Relaxed surfaces of AgBiS2 (Pnma)

Miller indices refer to the conventional cell with roughly a = 6.3 Å, b = 4.0 Å, c = 15.8 Å. A slab's termination, or an adsorbate's site, needn't be the most stable one. Unless it was free, the lattice is the bulk crystal's, which may come from another functional.

A (001) slab (4 Ag, 4 Bi and 8 S atoms), relaxed in r2SCAN:
16
Lattice="4.0352 0 0 0 6.3562 0 0 0 27.837" pbc="T T F"
S 1.009 4.955 7.011
Ag 1.009 0.964 7.677
S 3.026 2.093 8.708
Bi 3.026 4.667 8.733
Bi 1.009 1.791 11.12
S 1.009 4.345 11.15
Ag 3.026 5.209 12.538
S 3.026 1.395 12.815
S 3.026 4.573 15.022
Ag 3.026 2.031 15.299
S 1.009 1.167 16.687
Bi 1.009 4.969 16.717
Bi 3.026 1.489 19.104
S 3.026 5.271 19.129
Ag 1.009 4.142 20.16
S 1.009 1.777 20.826

A (001) slab with O added as an adsorbate (8 Ag, 8 Bi, 1 O and 16 S atoms), relaxed in r2SCAN with the first 24 atoms held:
33
Lattice="4.0352 6.3562 0 -4.0352 6.3562 0 0 0 27.837" pbc="T T F"
S -3.026 4.955 5.761
S 1.009 4.955 5.761
Ag -3.026 7.32 6.427
Ag 1.009 7.32 6.427
S -1.009 2.093 7.458
Bi -1.009 4.667 7.483
S -1.009 8.449 7.458
Bi -1.009 11.024 7.483
Bi 1.009 1.791 9.87
S 1.009 4.345 9.9
Bi 1.009 8.148 9.87
S 1.009 10.701 9.9
Ag -1.009 5.209 11.288
Ag 3.026 5.209 11.288
S -1.009 7.751 11.565
S 3.026 7.751 11.565
S -1.009 4.573 13.772
S -1.009 10.929 13.772
Ag -1.009 2.031 14.049
Ag -1.009 8.387 14.049
S -3.026 7.523 15.437
S 1.009 7.523 15.437
Bi -3.026 4.969 15.467
Bi 1.009 4.969 15.467
O 3.027 4.836 17.003
Bi -1.023 8.134 17.746
Bi -1.021 1.801 17.838
S -1.019 5.567 17.905
S 3.018 5.594 18.448
Ag 0.822 4.498 19.141
Ag -2.856 4.5 19.151
S 1.012 2.094 19.528
S 0.981 8.45 19.527

A (001) slab with O added as an adsorbate (8 Ag, 8 Bi, 1 O and 16 S atoms), relaxed in r2SCAN with the first 24 atoms held:
33
Lattice="4.0352 6.3562 0 -4.0352 6.3562 0 0 0 27.837" pbc="T T F"
S -3.026 4.955 5.761
S 1.009 4.955 5.761
Ag -3.026 7.32 6.427
Ag 1.009 7.32 6.427
S -1.009 2.093 7.458
Bi -1.009 4.667 7.483
S -1.009 8.449 7.458
Bi -1.009 11.024 7.483
Bi 1.009 1.791 9.87
S 1.009 4.345 9.9
Bi 1.009 8.148 9.87
S 1.009 10.701 9.9
Ag -1.009 5.209 11.288
Ag 3.026 5.209 11.288
S -1.009 7.751 11.565
S 3.026 7.751 11.565
S -1.009 4.573 13.772
S -1.009 10.929 13.772
Ag -1.009 2.031 14.049
Ag -1.009 8.387 14.049
S -3.026 7.523 15.437
S 1.009 7.523 15.437
Bi -3.026 4.969 15.467
Bi 1.009 4.969 15.467
Bi -0.91 1.607 17.841
S -1.216 5.143 17.808
S 2.959 5.385 17.894
Bi -1.034 7.701 17.91
Ag 0.913 4.334 18.941
Ag 0.676 10.395 18.935
S 1.031 1.911 19.559
O 0.286 7.16 19.589
S 1.41 8.305 19.906

A (001) slab with O added as an adsorbate (8 Ag, 8 Bi, 1 O and 16 S atoms), relaxed in r2SCAN with the first 24 atoms held:
33
Lattice="4.0352 6.3562 0 -4.0352 6.3562 0 0 0 27.837" pbc="T T F"
S -3.026 4.955 5.761
S 1.009 4.955 5.761
Ag -3.026 7.32 6.427
Ag 1.009 7.32 6.427
S -1.009 2.093 7.458
Bi -1.009 4.667 7.483
S -1.009 8.449 7.458
Bi -1.009 11.024 7.483
Bi 1.009 1.791 9.87
S 1.009 4.345 9.9
Bi 1.009 8.148 9.87
S 1.009 10.701 9.9
Ag -1.009 5.209 11.288
Ag 3.026 5.209 11.288
S -1.009 7.751 11.565
S 3.026 7.751 11.565
S -1.009 4.573 13.772
S -1.009 10.929 13.772
Ag -1.009 2.031 14.049
Ag -1.009 8.387 14.049
S -3.026 7.523 15.437
S 1.009 7.523 15.437
Bi -3.026 4.969 15.467
Bi 1.009 4.969 15.467
Bi -1.05 7.88 17.847
Bi -0.974 1.534 17.857
S -1.046 5.318 17.866
S 3.066 5.33 17.869
Ag 0.998 10.504 18.954
Ag 1.007 4.728 19.142
S 1.007 8.112 19.545
S -3.023 7.827 19.762
O 1.031 2.891 20.392

A (001) slab with O added as an adsorbate (8 Ag, 8 Bi, 1 O and 16 S atoms), relaxed in r2SCAN with the first 24 atoms held:
33
Lattice="4.0352 6.3562 0 -4.0352 6.3562 0 0 0 27.837" pbc="T T F"
S -3.026 4.955 5.761
S 1.009 4.955 5.761
Ag -3.026 7.32 6.427
Ag 1.009 7.32 6.427
S -1.009 2.093 7.458
Bi -1.009 4.667 7.483
S -1.009 8.449 7.458
Bi -1.009 11.024 7.483
Bi 1.009 1.791 9.87
S 1.009 4.345 9.9
Bi 1.009 8.148 9.87
S 1.009 10.701 9.9
Ag -1.009 5.209 11.288
Ag 3.026 5.209 11.288
S -1.009 7.751 11.565
S 3.026 7.751 11.565
S -1.009 4.573 13.772
S -1.009 10.929 13.772
Ag -1.009 2.031 14.049
Ag -1.009 8.387 14.049
S -3.026 7.523 15.437
S 1.009 7.523 15.437
Bi -3.026 4.969 15.467
Bi 1.009 4.969 15.467
S -1.009 5.446 17.549
Bi -1.008 8.043 17.811
Bi -1.007 1.704 17.949
S 3.026 5.462 17.929
O -1.009 4.548 18.86
Ag 1.436 4.142 19.23
Ag 0.581 10.498 19.23
S 1.045 1.743 19.625
S 0.973 8.1 19.625

A (001) slab with S added as an adsorbate (8 Ag, 8 Bi and 17 S atoms), relaxed in r2SCAN with the first 24 atoms held:
33
Lattice="4.0352 6.3562 0 -4.0352 6.3562 0 0 0 27.837" pbc="T T F"
S -3.026 4.955 5.761
S 1.009 4.955 5.761
Ag -3.026 7.32 6.427
Ag 1.009 7.32 6.427
S -1.009 2.093 7.458
Bi -1.009 4.667 7.483
S -1.009 8.449 7.458
Bi -1.009 11.024 7.483
Bi 1.009 1.791 9.87
S 1.009 4.345 9.9
Bi 1.009 8.148 9.87
S 1.009 10.701 9.9
Ag -1.009 5.209 11.288
Ag 3.026 5.209 11.288
S -1.009 7.751 11.565
S 3.026 7.751 11.565
S -1.009 4.573 13.772
S -1.009 10.929 13.772
Ag -1.009 2.031 14.049
Ag -1.009 8.387 14.049
S -3.026 7.523 15.437
S 1.009 7.523 15.437
Bi -3.026 4.969 15.467
Bi 1.009 4.969 15.467
Bi -0.845 1.595 17.743
S -1.213 5.031 17.764
S 2.998 5.386 17.854
Bi -0.956 7.591 18.049
Ag 0.648 10.384 18.97
Ag 1.013 4.497 19.229
S 1.042 1.975 19.496
S 1.668 8.453 20.034
S 0.305 6.895 20.235

A (001) slab with S added as an adsorbate (8 Ag, 8 Bi and 17 S atoms), relaxed in r2SCAN with the first 24 atoms held:
33
Lattice="4.0352 6.3562 0 -4.0352 6.3562 0 0 0 27.837" pbc="T T F"
S -3.026 4.955 5.761
S 1.009 4.955 5.761
Ag -3.026 7.32 6.427
Ag 1.009 7.32 6.427
S -1.009 2.093 7.458
Bi -1.009 4.667 7.483
S -1.009 8.449 7.458
Bi -1.009 11.024 7.483
Bi 1.009 1.791 9.87
S 1.009 4.345 9.9
Bi 1.009 8.148 9.87
S 1.009 10.701 9.9
Ag -1.009 5.209 11.288
Ag 3.026 5.209 11.288
S -1.009 7.751 11.565
S 3.026 7.751 11.565
S -1.009 4.573 13.772
S -1.009 10.929 13.772
Ag -1.009 2.031 14.049
Ag -1.009 8.387 14.049
S -3.026 7.523 15.437
S 1.009 7.523 15.437
Bi -3.026 4.969 15.467
Bi 1.009 4.969 15.467
S -0.98 5.246 17.806
S 2.993 5.256 17.803
Bi -1.019 7.808 17.844
Bi 3.034 7.815 17.848
Ag 0.994 10.531 18.926
Ag 0.997 4.535 19.226
S 1.014 8.121 19.53
S -3.023 7.467 19.688
S 1.043 2.777 20.871

A (001) slab with S added as an adsorbate (8 Ag, 8 Bi and 17 S atoms), relaxed in r2SCAN with the first 24 atoms held:
33
Lattice="4.0352 6.3562 0 -4.0352 6.3562 0 0 0 27.837" pbc="T T F"
S -3.026 4.955 5.761
S 1.009 4.955 5.761
Ag -3.026 7.32 6.427
Ag 1.009 7.32 6.427
S -1.009 2.093 7.458
Bi -1.009 4.667 7.483
S -1.009 8.449 7.458
Bi -1.009 11.024 7.483
Bi 1.009 1.791 9.87
S 1.009 4.345 9.9
Bi 1.009 8.148 9.87
S 1.009 10.701 9.9
Ag -1.009 5.209 11.288
Ag 3.026 5.209 11.288
S -1.009 7.751 11.565
S 3.026 7.751 11.565
S -1.009 4.573 13.772
S -1.009 10.929 13.772
Ag -1.009 2.031 14.049
Ag -1.009 8.387 14.049
S -3.026 7.523 15.437
S 1.009 7.523 15.437
Bi -3.026 4.969 15.467
Bi 1.009 4.969 15.467
S -1.01 5.45 17.607
Bi -1.008 8.056 17.788
S 3.03 5.374 17.912
Bi -1.004 1.623 18.033
Ag 1.506 4.059 19.354
Ag 0.517 10.414 19.352
S -1.005 4.685 19.499
S -2.915 7.945 19.628
S 0.901 7.947 19.626

A (001) slab with S added as an adsorbate (8 Ag, 8 Bi and 17 S atoms), relaxed in r2SCAN with the first 24 atoms held:
33
Lattice="4.0352 6.3562 0 -4.0352 6.3562 0 0 0 27.837" pbc="T T F"
S -3.026 4.955 5.761
S 1.009 4.955 5.761
Ag -3.026 7.32 6.427
Ag 1.009 7.32 6.427
S -1.009 2.093 7.458
Bi -1.009 4.667 7.483
S -1.009 8.449 7.458
Bi -1.009 11.024 7.483
Bi 1.009 1.791 9.87
S 1.009 4.345 9.9
Bi 1.009 8.148 9.87
S 1.009 10.701 9.9
Ag -1.009 5.209 11.288
Ag 3.026 5.209 11.288
S -1.009 7.751 11.565
S 3.026 7.751 11.565
S -1.009 4.573 13.772
S -1.009 10.929 13.772
Ag -1.009 2.031 14.049
Ag -1.009 8.387 14.049
S -3.026 7.523 15.437
S 1.009 7.523 15.437
Bi -3.026 4.969 15.467
Bi 1.009 4.969 15.467
S -1.014 4.329 17.577
S 3.026 5.126 17.816
Bi 3.031 7.767 17.827
Bi -1 7.391 18.403
Ag 0.523 10.275 19.242
Ag 1.505 3.907 19.25
S -0.994 5.026 19.557
S 0.902 1.62 19.79
S 1.121 7.988 19.794

A (001) slab (8 Ag, 8 Bi and 16 S atoms), relaxed in r2SCAN with the first 24 atoms held:
32
Lattice="4.0352 6.3562 0 -4.0352 6.3562 0 0 0 27.837" pbc="T T F"
S -3.026 4.955 5.761
S 1.009 4.955 5.761
Ag -3.026 7.32 6.427
Ag 1.009 7.32 6.427
S -1.009 2.093 7.458
Bi -1.009 4.667 7.483
S -1.009 8.449 7.458
Bi -1.009 11.024 7.483
Bi 1.009 1.791 9.87
S 1.009 4.345 9.9
Bi 1.009 8.148 9.87
S 1.009 10.701 9.9
Ag -1.009 5.209 11.288
Ag 3.026 5.209 11.288
S -1.009 7.751 11.565
S 3.026 7.751 11.565
S -1.009 4.573 13.772
S -1.009 10.929 13.772
Ag -1.009 2.031 14.049
Ag -1.009 8.387 14.049
S -3.026 7.523 15.437
S 1.009 7.523 15.437
Bi -3.026 4.969 15.467
Bi 1.009 4.969 15.467
Bi -0.999 7.845 17.85
Bi 3.038 7.84 17.841
S -0.994 5.269 17.883
S 3.039 5.264 17.877
Ag 1.027 4.145 18.91
Ag 1.032 10.499 18.902
S 1.011 1.776 19.569
S 1.015 8.137 19.567

A (001) slab (8 Ag, 8 Bi and 16 S atoms), relaxed in HSE06+D4 with the first 24 atoms held:
32
Lattice="4.0352 6.3562 0 -4.0352 6.3562 0 0 0 27.837" pbc="T T F"
S -3.026 4.955 5.761
S 1.009 4.955 5.761
Ag -3.026 7.32 6.427
Ag 1.009 7.32 6.427
S -1.009 2.093 7.458
Bi -1.009 4.667 7.483
S -1.009 8.449 7.458
Bi -1.009 11.024 7.483
Bi 1.009 1.791 9.87
S 1.009 4.345 9.9
Bi 1.009 8.148 9.87
S 1.009 10.701 9.9
Ag -1.009 5.209 11.288
Ag 3.026 5.209 11.288
S -1.009 7.751 11.565
S 3.026 7.751 11.565
S -1.009 4.573 13.772
S -1.009 10.929 13.772
Ag -1.009 2.031 14.049
Ag -1.009 8.387 14.049
S -3.026 7.523 15.437
S 1.009 7.523 15.437
Bi -3.026 4.969 15.467
Bi 1.009 4.969 15.467
S -1.009 5.279 17.799
S 3.026 5.279 17.799
Bi -1.009 7.839 17.764
Bi 3.026 7.839 17.764
Ag 1.009 4.168 18.849
Ag 1.009 10.524 18.849
S 1.009 1.783 19.459
S 1.009 8.139 19.459

A (001) slab with O added as an adsorbate (8 Ag, 8 Bi, 1 O and 16 S atoms), relaxed in HSE06+D4 with the first 24 atoms held:
33
Lattice="4.0352 6.3562 0 -4.0352 6.3562 0 0 0 27.837" pbc="T T F"
S -3.026 4.955 5.761
S 1.009 4.955 5.761
Ag -3.026 7.32 6.427
Ag 1.009 7.32 6.427
S -1.009 2.093 7.458
Bi -1.009 4.667 7.483
S -1.009 8.449 7.458
Bi -1.009 11.024 7.483
Bi 1.009 1.791 9.87
S 1.009 4.345 9.9
Bi 1.009 8.148 9.87
S 1.009 10.701 9.9
Ag -1.009 5.209 11.288
Ag 3.026 5.209 11.288
S -1.009 7.751 11.565
S 3.026 7.751 11.565
S -1.009 4.573 13.772
S -1.009 10.929 13.772
Ag -1.009 2.031 14.049
Ag -1.009 8.387 14.049
S -3.026 7.523 15.437
S 1.009 7.523 15.437
Bi -3.026 4.969 15.467
Bi 1.009 4.969 15.467
O 3.027 4.95 16.931
Bi -1.013 8.197 17.648
Bi -1.014 1.901 17.711
S -1.02 5.655 17.825
S 3.025 5.729 18.344
Ag -2.88 4.636 19.101
Ag 0.855 4.639 19.084
S 1.013 2.205 19.382
S 1.003 8.557 19.384

A (001) slab with S added as an adsorbate (8 Ag, 8 Bi and 17 S atoms), relaxed in HSE06+D4 with the first 24 atoms held:
33
Lattice="4.0352 6.3562 0 -4.0352 6.3562 0 0 0 27.837" pbc="T T F"
S -3.026 4.955 5.761
S 1.009 4.955 5.761
Ag -3.026 7.32 6.427
Ag 1.009 7.32 6.427
S -1.009 2.093 7.458
Bi -1.009 4.667 7.483
S -1.009 8.449 7.458
Bi -1.009 11.024 7.483
Bi 1.009 1.791 9.87
S 1.009 4.345 9.9
Bi 1.009 8.148 9.87
S 1.009 10.701 9.9
Ag -1.009 5.209 11.288
Ag 3.026 5.209 11.288
S -1.009 7.751 11.565
S 3.026 7.751 11.565
S -1.009 4.573 13.772
S -1.009 10.929 13.772
Ag -1.009 2.031 14.049
Ag -1.009 8.387 14.049
S -3.026 7.523 15.437
S 1.009 7.523 15.437
Bi -3.026 4.969 15.467
Bi 1.009 4.969 15.467
Bi -0.865 1.646 17.66
S -1.196 5.128 17.677
S 3.007 5.456 17.787
Bi -0.996 7.675 17.889
Ag 0.702 10.512 18.913
Ag 1.004 4.543 19.113
S 1.032 2.015 19.374
S 1.669 8.509 19.91
S 0.28 6.986 20.052
